Relaxed structures from a DFT study of an adatom of H on free-standing monolayer 1T-ZrS2

They can include metastable forms and reference structures, such as a clean host or a free molecule. Learned potentials proposed many of the starting structures, and made any amorphous part.

A slab (HS128Zr64, net moment 1 μB), relaxed in r2SCAN+rVV10:
193
Lattice="29.4268 0 0 -14.7134 25.4843 0 0 0 19" pbc="T T F"
S 27.587 1.046 7.439
S 1.916 1.106 7.419
S 23.831 1.106 7.418
S 12.874 20.085 7.42
S 11.048 23.368 7.44
S 14.699 23.368 7.441
S 5.541 1.077 7.512
S 9.207 1.072 7.535
S 12.874 1.071 7.55
S 16.541 1.072 7.535
S 20.206 1.077 7.512
S 0.02 4.258 7.471
S 3.703 4.26 7.512
S 7.371 4.256 7.545
S 18.376 4.256 7.544
S 22.044 4.26 7.511
S 25.728 4.258 7.471
S -1.839 7.442 7.491
S 1.852 7.441 7.511
S 5.532 7.437 7.536
S 20.216 7.438 7.535
S 23.896 7.441 7.511
S -3.681 10.621 7.519
S 0.003 10.621 7.52
S 3.687 10.618 7.533
S 22.061 10.618 7.532
S -5.52 13.802 7.525
S -1.839 13.804 7.525
S 1.842 13.802 7.526
S 5.522 13.797 7.534
S 9.199 13.789 7.538
S 12.874 13.787 7.547
S 16.549 13.789 7.537
S 20.226 13.797 7.533
S -7.356 16.985 7.52
S -3.678 16.989 7.525
S 0 16.989 7.526
S 3.677 16.985 7.521
S 7.356 16.974 7.513
S 11.036 16.961 7.514
S 14.712 16.961 7.514
S 18.392 16.974 7.512
S -9.189 20.17 7.492
S -5.514 20.176 7.52
S -1.839 20.178 7.525
S 1.835 20.176 7.52
S 5.51 20.17 7.493
S 9.196 20.152 7.473
S 16.552 20.152 7.473
S -11.016 23.372 7.472
S -7.344 23.367 7.511
S -3.674 23.368 7.532
S -0.004 23.368 7.532
S 3.665 23.367 7.512
S 7.337 23.372 7.472
S 11.04 4.253 7.562
S 14.708 4.253 7.561
S 9.203 7.435 7.563
S 12.874 7.433 7.567
S 16.545 7.434 7.562
S 7.364 10.614 7.552
S 11.037 10.611 7.564
S 14.71 10.611 7.563
S 18.383 10.614 7.551
Zr 0.126 0.073 8.769
Zr 25.621 0.073 8.768
Zr 12.874 22.152 8.77
Zr 3.726 0 8.941
Zr 22.022 0 8.941
Zr -1.84 3.191 8.869
Zr 1.863 3.227 8.941
Zr 23.885 3.227 8.94
Zr -3.676 6.378 8.925
Zr -0.003 6.379 8.926
Zr -11.027 19.111 8.927
Zr 7.348 19.111 8.928
Zr 11.011 19.072 8.943
Zr 14.737 19.072 8.943
Zr -12.87 22.296 8.871
Zr -9.191 22.293 8.926
Zr 5.512 22.293 8.927
Zr 9.19 22.296 8.87
Zr 7.374 0.002 8.959
Zr 11.039 0 8.985
Zr 14.709 0 8.985
Zr 18.374 0.002 8.959
Zr 5.531 3.193 8.972
Zr 9.201 3.189 8.996
Zr 12.874 3.187 9.003
Zr 16.547 3.189 8.995
Zr 20.217 3.194 8.971
Zr 3.689 6.385 8.959
Zr 7.362 6.374 8.996
Zr 11.036 6.372 9.009
Zr 14.711 6.372 9.009
Zr 18.386 6.374 8.996
Zr 22.059 6.385 8.959
Zr -5.518 9.56 8.961
Zr -1.839 9.562 8.955
Zr 1.84 9.56 8.962
Zr 5.52 9.56 8.986
Zr 9.196 9.556 9.005
Zr 12.874 9.555 9.011
Zr 16.551 9.556 9.004
Zr 20.228 9.56 8.985
Zr -7.357 12.742 8.972
Zr -3.679 12.743 8.965
Zr 0 12.743 8.965
Zr 3.678 12.742 8.973
Zr 7.355 12.738 8.987
Zr 11.035 12.735 8.998
Zr 14.713 12.735 8.998
Zr 18.393 12.738 8.986
Zr -9.193 15.925 8.963
Zr -5.517 15.926 8.965
Zr -1.839 15.927 8.966
Zr 1.838 15.926 8.966
Zr 5.514 15.925 8.964
Zr 9.189 15.911 8.962
Zr 12.874 15.911 8.975
Zr 16.559 15.911 8.961
Zr -7.352 19.11 8.956
Zr -3.677 19.113 8.965
Zr -0.002 19.113 8.965
Zr 3.673 19.11 8.956
Zr -5.514 22.297 8.962
Zr -1.84 22.298 8.972
Zr 1.835 22.297 8.962
S 12.873 24.423 10.238
S -0.004 2.094 10.309
S 25.751 2.093 10.308
S -1.84 5.281 10.35
S 11.059 21.255 10.31
S 14.688 21.255 10.31
S -12.902 24.435 10.31
S 9.223 24.435 10.309
S 3.671 2.12 10.383
S 7.352 2.115 10.417
S 11.033 2.117 10.436
S 14.715 2.117 10.436
S 18.396 2.115 10.417
S 22.077 2.12 10.383
S 1.828 5.307 10.391
S 5.508 5.309 10.418
S 9.191 5.306 10.445
S 12.874 5.306 10.449
S 16.556 5.307 10.444
S 20.241 5.309 10.417
S 23.92 5.307 10.39
S -3.675 8.481 10.388
S -0.005 8.481 10.388
S 3.669 8.492 10.412
S 7.35 8.496 10.437
S 14.715 8.495 10.45
S 18.398 8.496 10.436
S 22.079 8.492 10.411
S -5.514 11.677 10.408
S -1.84 11.674 10.404
S 1.835 11.677 10.409
S 5.512 11.683 10.427
S 9.191 11.685 10.439
S 12.874 11.685 10.447
S 16.557 11.685 10.438
S 20.236 11.683 10.426
S -7.357 14.87 10.408
S -3.679 14.865 10.406
S 0 14.865 10.407
S 3.678 14.87 10.409
S 7.354 14.874 10.414
S 11.03 14.874 10.42
S 14.718 14.874 10.42
S 18.394 14.874 10.413
S -9.205 18.061 10.389
S -5.523 18.054 10.405
S -1.84 18.051 10.407
S 1.844 18.054 10.405
S 5.526 18.061 10.39
S 9.192 18.062 10.393
S 12.874 18.06 10.385
S 16.556 18.062 10.392
S -7.37 21.24 10.389
S -3.683 21.235 10.408
S 0.003 21.235 10.408
S 3.691 21.24 10.389
S -11.059 21.251 10.351
S 7.38 21.251 10.351
S -9.203 24.414 10.391
S -5.524 24.416 10.411
S -1.84 24.416 10.425
S 1.845 24.416 10.412
S 5.525 24.414 10.391
S 11.033 8.495 10.45
H 12.873 24.423 11.582

A slab (HS72Zr36, charge -1), relaxed in rev-vdW-DF2:
109
Lattice="21.9866 0 0 -10.9933 19.041 0 0 0 19" pbc="T T F"
S 9.153 1.047 7.599
S 12.836 1.047 7.599
S 7.306 4.217 7.605
S 10.994 4.226 7.58
S 14.682 4.218 7.605
S -1.82 7.393 7.624
S 1.822 7.393 7.624
S 5.484 7.402 7.599
S 9.158 7.407 7.58
S 12.83 7.407 7.58
S 16.504 7.401 7.599
S -3.659 10.581 7.598
S 0.001 10.575 7.6
S 3.66 10.581 7.598
S 7.326 10.591 7.6
S 10.994 10.605 7.606
S 14.662 10.591 7.599
S -5.501 13.767 7.624
S -1.834 13.753 7.6
S 1.836 13.753 7.6
S 5.502 13.767 7.624
S -3.68 16.921 7.623
S 0.001 16.919 7.598
S 3.682 16.921 7.624
S 5.465 1.044 7.664
S 16.523 1.044 7.664
S 0 4.209 7.681
S 3.637 4.21 7.664
S 18.351 4.21 7.664
S 9.166 13.786 7.664
S 12.822 13.786 7.665
S -7.347 16.936 7.681
S 7.349 16.936 7.679
S 1.751 1.01 7.844
S 20.238 1.01 7.844
S 10.995 17.02 7.844
Zr 10.994 -0.001 9.045
Zr 9.158 3.169 9.034
Zr 12.83 3.169 9.034
Zr 7.324 6.345 9.034
Zr 10.994 6.347 9.028
Zr 14.664 6.345 9.034
Zr -5.495 9.52 9.045
Zr 5.497 9.52 9.045
Zr 9.16 9.525 9.035
Zr 12.828 9.525 9.034
Zr 0.001 12.694 9.047
Zr 5.485 3.165 9.102
Zr 16.504 3.165 9.102
Zr -3.653 6.335 9.074
Zr 0.001 6.334 9.109
Zr 3.654 6.335 9.074
Zr -1.832 9.516 9.058
Zr 1.834 9.517 9.058
Zr -7.332 12.708 9.075
Zr -3.667 12.695 9.058
Zr 3.669 12.695 9.058
Zr 7.333 12.708 9.074
Zr 10.994 12.708 9.104
Zr -5.507 15.873 9.109
Zr -1.834 15.87 9.058
Zr 1.836 15.87 9.058
Zr 5.509 15.874 9.109
Zr -3.678 19.037 9.073
Zr 3.68 19.037 9.073
Zr -1.815 3.151 9.172
Zr 1.817 3.15 9.17
Zr -9.172 15.892 9.171
Zr 9.173 15.892 9.17
Zr -7.356 19.037 9.171
Zr 7.358 19.037 9.17
Zr 0.001 -0.001 9.577
S 7.355 2.119 10.521
S 10.994 2.12 10.491
S 14.634 2.119 10.521
S 5.514 5.308 10.521
S 9.167 5.291 10.483
S 12.822 5.291 10.483
S 16.475 5.308 10.521
S -3.668 8.477 10.51
S 0.001 8.487 10.523
S 3.67 8.477 10.51
S 7.333 8.46 10.491
S 10.994 8.457 10.483
S 14.655 8.46 10.491
S -5.485 11.624 10.51
S -1.827 11.638 10.505
S 1.829 11.638 10.505
S 5.487 11.625 10.51
S 9.153 11.612 10.522
S 12.836 11.612 10.522
S -3.642 14.797 10.523
S 0.001 14.804 10.505
S 3.644 14.797 10.524
S -1.817 17.979 10.51
S 1.818 17.98 10.51
S 3.706 2.139 10.612
S 18.282 2.138 10.612
S -1.846 5.343 10.572
S 1.848 5.343 10.572
S -7.288 14.769 10.572
S 7.291 14.77 10.572
S 10.994 14.763 10.612
S -5.441 17.968 10.572
S 5.443 17.968 10.572
S 0.001 2.325 10.733
S -8.979 17.878 10.734
S 8.98 17.878 10.732
H 10.992 19.038 11.42

A slab (HS128Zr64, charge -1), relaxed in r2SCAN+rVV10:
193
Lattice="29.4268 0 0 -14.7134 25.4843 0 0 0 19" pbc="T T F"
S 14.714 4.241 7.54
S 12.87 7.43 7.535
S 16.559 7.43 7.537
S 11.031 10.622 7.54
S 14.715 10.625 7.538
S 18.398 10.622 7.544
S -0.001 16.989 7.546
S 9.176 1.053 7.599
S 12.867 1.055 7.554
S 16.56 1.056 7.554
S 20.252 1.054 7.599
S 7.326 4.229 7.616
S 11.021 4.239 7.558
S 18.407 4.24 7.559
S 22.102 4.23 7.619
S -1.828 7.412 7.637
S 1.827 7.412 7.635
S 5.501 7.419 7.599
S 9.182 7.425 7.558
S 20.246 7.425 7.562
S 23.927 7.42 7.603
S -3.67 10.609 7.578
S 0 10.605 7.585
S 3.67 10.609 7.573
S 7.348 10.615 7.554
S 22.079 10.616 7.56
S -5.515 13.805 7.559
S -1.839 13.8 7.556
S 1.838 13.799 7.554
S 5.515 13.805 7.552
S 9.195 13.813 7.555
S 12.876 13.82 7.561
S 16.554 13.82 7.563
S 20.234 13.813 7.561
S -7.361 17.001 7.579
S -3.682 16.992 7.557
S 3.681 16.992 7.552
S 7.361 17.001 7.572
S 11.04 17.011 7.6
S 14.715 17.025 7.62
S 18.389 17.011 7.605
S -9.208 20.195 7.639
S -5.529 20.181 7.586
S -1.844 20.176 7.554
S 1.843 20.176 7.552
S 5.529 20.181 7.581
S 9.209 20.195 7.633
S -7.38 23.36 7.636
S -3.691 23.358 7.574
S 0 23.357 7.552
S 3.691 23.358 7.572
S 7.381 23.361 7.633
S 5.48 1.048 7.695
S 23.948 1.049 7.696
S 0 4.221 7.719
S 3.648 4.221 7.695
S 25.779 4.222 7.697
S 12.883 20.215 7.697
S 16.546 20.214 7.699
S -11.058 23.373 7.72
S 11.06 23.374 7.719
S 1.757 1.014 7.902
S 27.67 1.014 7.903
S 14.714 23.455 7.904
Zr 11.028 -0.001 9.012
Zr 14.714 -0.001 8.99
Zr 18.399 -0.001 9.011
Zr 9.188 3.181 9.024
Zr 12.872 3.183 8.985
Zr 16.555 3.183 8.985
Zr 20.239 3.181 9.026
Zr 7.35 6.366 9.024
Zr 11.031 6.369 8.986
Zr 14.714 6.37 8.972
Zr 18.396 6.369 8.989
Zr 22.078 6.366 9.028
Zr -5.513 9.55 9.018
Zr -1.838 9.55 9.041
Zr 1.839 9.55 9.039
Zr 5.514 9.55 9.012
Zr 9.193 9.555 8.985
Zr 12.874 9.557 8.972
Zr 16.554 9.557 8.974
Zr 20.235 9.555 8.99
Zr -7.355 12.742 8.997
Zr -3.678 12.74 9.002
Zr 0.001 12.739 9.002
Zr 3.679 12.74 8.998
Zr 7.356 12.742 8.99
Zr 11.034 12.745 8.986
Zr 14.714 12.746 8.99
Zr 18.393 12.745 8.991
Zr -9.198 15.934 9.019
Zr -5.519 15.929 9.003
Zr -1.839 15.927 8.991
Zr 1.84 15.927 8.988
Zr 5.52 15.929 8.996
Zr 9.199 15.934 9.012
Zr 12.875 15.936 9.027
Zr 16.553 15.936 9.03
Zr -7.361 19.117 9.042
Zr -3.681 19.115 9.003
Zr 0 19.114 8.988
Zr 3.682 19.115 8.998
Zr 7.362 19.117 9.036
Zr -5.523 22.301 9.04
Zr -1.841 22.3 8.998
Zr 1.842 22.3 8.996
Zr 5.524 22.301 9.035
Zr 5.504 3.177 9.118
Zr 23.923 3.177 9.121
Zr -3.666 6.358 9.083
Zr 0.001 6.359 9.119
Zr 3.667 6.358 9.08
Zr -11.04 19.13 9.085
Zr 11.041 19.13 9.081
Zr 14.714 19.128 9.123
Zr -9.206 22.305 9.12
Zr 9.207 22.305 9.116
Zr -7.374 25.481 9.08
Zr 7.374 25.481 9.079
Zr -1.821 3.164 9.206
Zr 1.822 3.163 9.203
Zr -12.884 22.325 9.207
Zr 12.884 22.324 9.206
Zr -11.062 25.479 9.204
Zr 11.063 25.479 9.205
Zr 0 0 9.646
S 11.053 2.127 10.448
S 14.714 2.126 10.427
S 18.375 2.126 10.448
S 12.88 5.312 10.42
S 16.546 5.312 10.421
S 7.369 8.508 10.448
S 11.041 8.498 10.42
S 14.713 8.494 10.412
S 18.385 8.497 10.424
S -5.519 11.69 10.445
S 5.521 11.69 10.439
S 9.198 11.679 10.427
S 12.874 11.672 10.422
S 16.552 11.672 10.425
S 20.229 11.679 10.433
S 11.029 14.849 10.449
S -7.349 14.858 10.446
S -3.673 14.869 10.438
S 0.002 14.872 10.433
S 3.675 14.868 10.433
S 7.35 14.858 10.439
S -1.832 18.049 10.433
S 1.835 18.048 10.431
S 5.501 18.04 10.45
S 0.001 21.232 10.433
S 3.661 21.228 10.449
S -1.828 24.42 10.439
S 1.83 24.42 10.438
S 7.394 2.13 10.514
S 22.033 2.128 10.514
S 5.542 5.339 10.513
S 9.213 5.319 10.452
S 20.214 5.318 10.455
S 23.886 5.338 10.517
S -3.688 8.526 10.487
S 0.001 8.536 10.504
S 3.69 8.526 10.483
S 22.059 8.507 10.453
S -1.839 11.7 10.455
S 1.842 11.7 10.452
S 14.713 14.846 10.456
S 18.398 14.849 10.454
S -9.173 18.027 10.488
S -5.5 18.041 10.456
S 9.173 18.026 10.482
S 12.86 18.016 10.516
S 16.566 18.017 10.519
S -7.32 21.217 10.505
S -3.659 21.229 10.453
S 7.32 21.216 10.5
S -5.484 24.416 10.484
S 5.485 24.415 10.481
S 3.728 2.152 10.625
S 25.7 2.151 10.627
S -1.855 5.379 10.578
S 1.858 5.379 10.576
S -10.983 21.188 10.579
S 10.982 21.187 10.576
S 14.713 21.181 10.629
S -9.126 24.404 10.576
S 9.126 24.402 10.575
S 0.001 2.348 10.755
S -12.679 24.311 10.756
S 12.679 24.31 10.756
H 29.425 -0.002 11.465
